Relaxed structures: I4/mmm In(001) on F-43m AgI(100)

4 cells of In(001) on 2 of AgI(100), with [010] along [001]; the film is strained by −1.5% and −1.5% in the plane and +3.6% along its normal. The learned potential PET-MAD placed the film on the substrate, for up to three pairs of terminations. DFT then relaxed up to 6 Å on each side of the interface, with the rest of the substrate held and the rest of the film rigid, and the same atoms of each slab alone.

The interface (12 Ag, 12 I and 20 In atoms), relaxed in r2SCAN+rVV10:
44
Lattice="4.6049 4.6049 0 -4.6049 4.6049 0 0 0 43.2" pbc="T T F"
I -0.005 2.928 6.854
I -0.011 6.915 7.023
Ag -0.034 0.338 7.527
Ag 2.155 2.163 8.509
Ag 2.426 6.778 8.505
I -2.315 4.547 10.232
I 2.312 4.552 10.23
Ag 0 0 11.877
Ag 0 4.605 11.877
I 0 2.302 13.506
I 0 6.907 13.506
Ag -2.302 2.302 15.134
Ag 2.302 2.302 15.134
I -2.302 4.605 16.762
I 2.302 4.605 16.762
Ag 0 0 18.39
Ag 0 4.605 18.39
I 0.006 2.299 20.021
I 0.008 6.908 20.021
Ag -2.294 6.883 21.651
Ag 2.311 6.881 21.656
I -2.308 4.584 23.274
I 2.307 4.581 23.276
Ag -0.005 4.583 25.056
In -0.011 2.158 26.619
In -0.005 7.009 26.621
In -2.385 4.588 26.692
In 2.369 4.582 26.69
In 2.283 2.288 29.069
In -0.019 4.59 29.139
In 2.29 6.885 29.069
In -0.009 9.188 29.242
In 0.024 2.276 31.601
In -2.278 4.579 31.601
In 2.326 4.579 31.601
In 0.024 6.881 31.601
In 0.023 4.573 34.001
In -2.279 6.875 34.001
In 2.326 6.875 34.001
In 0.023 9.178 34.001
In 0.023 2.274 36.413
In -2.279 4.577 36.413
In 2.326 4.577 36.413
In 0.024 6.879 36.413

The slab of F-43m AgI(100) alone (12 Ag and 12 I atoms), relaxed in r2SCAN+rVV10:
24
Lattice="4.6049 4.6049 0 -4.6049 4.6049 0 0 0 30.24" pbc="T T F"
I -0.005 2.928 6.831
I -0.011 6.915 7
Ag -0.034 0.338 7.504
Ag 2.155 2.163 8.485
Ag 2.426 6.778 8.481
I -2.315 4.547 10.209
I 2.312 4.552 10.207
Ag 0 0 11.854
Ag 0 4.605 11.854
I 0 2.302 13.482
I 0 6.907 13.482
Ag -2.302 2.302 15.11
Ag 2.302 2.302 15.11
I -2.302 4.605 16.738
I 2.302 4.605 16.738
Ag 0 0 18.366
Ag 0 4.605 18.366
I 0.057 2.312 20.012
I 0.066 6.895 20.01
Ag -2.167 2.433 21.749
Ag -2.167 6.744 21.727
Ag -0.316 4.603 22.694
I 2.314 4.585 23.21
I -2.899 4.596 23.41

The strained slab of I4/mmm In(001) alone (20 In atoms), relaxed in r2SCAN+rVV10:
20
Lattice="4.6049 4.6049 0 -4.6049 4.6049 0 0 0 23.04" pbc="T T F"
In 0.038 2.28 6.612
In -2.264 4.582 6.612
In 2.34 4.582 6.612
In 0.038 6.884 6.612
In -2.264 2.279 9.06
In -4.567 4.582 9.06
In 0.038 4.582 9.06
In -2.264 6.884 9.06
In 0.039 2.28 11.519
In -2.263 4.582 11.519
In 2.342 4.582 11.519
In 0.04 6.884 11.519
In -2.264 2.274 13.92
In -4.566 4.576 13.92
In 0.039 4.576 13.92
In -2.264 6.878 13.92
In 0.039 2.277 16.332
In -2.264 4.58 16.332
In 2.341 4.58 16.332
In 0.039 6.882 16.332

The interface (12 Ag, 12 I and 20 In atoms), relaxed in r2SCAN+rVV10:
44
Lattice="4.6049 4.6049 0 -4.6049 4.6049 0 0 0 44.8" pbc="T T F"
I -0.002 6.922 7.074
Ag -1.488 6.909 9.322
Ag 1.487 6.923 9.323
I -2.303 4.618 10.739
I 2.299 4.615 10.724
Ag -0.009 0.016 12.406
Ag 0.007 4.588 12.407
I 0 2.302 14.03
I 0 6.907 14.03
Ag -2.302 2.302 15.658
Ag 2.302 2.302 15.658
I -2.302 4.605 17.286
I 2.302 4.605 17.286
Ag 0 0 18.914
Ag 0 4.605 18.914
I 0 2.302 20.543
I 0 6.907 20.543
Ag -2.287 2.298 22.16
Ag 2.286 2.296 22.195
I -2.307 4.58 23.797
I 2.3 4.619 23.794
Ag 0.066 5.462 25.541
Ag 0.061 8.337 25.534
I 0.049 2.303 25.884
In -1.453 6.903 27.393
In -3.152 4.339 27.994
In 1.47 4.88 28.005
In -0.885 2.322 28.645
In 1.752 2.309 30.227
In 3.83 4.542 30.456
In -0.773 4.704 30.457
In 1.308 6.934 30.618
In -1.379 2.404 33.02
In -3.681 4.707 33.02
In 0.924 4.707 33.02
In -1.379 7.009 33.02
In 0.923 2.399 35.421
In -1.379 4.701 35.421
In 3.225 4.701 35.421
In 0.923 7.003 35.421
In -1.379 2.402 37.833
In -3.682 4.705 37.833
In 0.923 4.705 37.833
In -1.379 7.007 37.833

The slab of F-43m AgI(100) alone (12 Ag and 12 I atoms), relaxed in r2SCAN+rVV10:
24
Lattice="4.6049 4.6049 0 -4.6049 4.6049 0 0 0 33.6" pbc="T T F"
I -0.002 6.922 6.657
Ag -1.488 6.909 8.906
Ag 1.487 6.923 8.906
I -2.303 4.618 10.322
I 2.299 4.615 10.307
Ag -0.009 0.016 11.989
Ag 0.007 4.588 11.99
I 0 2.302 13.613
I 0 6.907 13.613
Ag -2.302 2.302 15.242
Ag 2.302 2.302 15.242
I -2.302 4.605 16.87
I 2.302 4.605 16.87
Ag 0 0 18.498
Ag 0 4.605 18.498
I 0 2.302 20.126
I 0 6.907 20.126
Ag 2.275 2.284 21.772
Ag 2.265 6.815 21.768
I -2.116 4.56 23.366
I 2.507 4.558 23.432
Ag 0.367 0.816 24.841
Ag 0.288 3.732 24.803
I -0.49 2.271 26.923
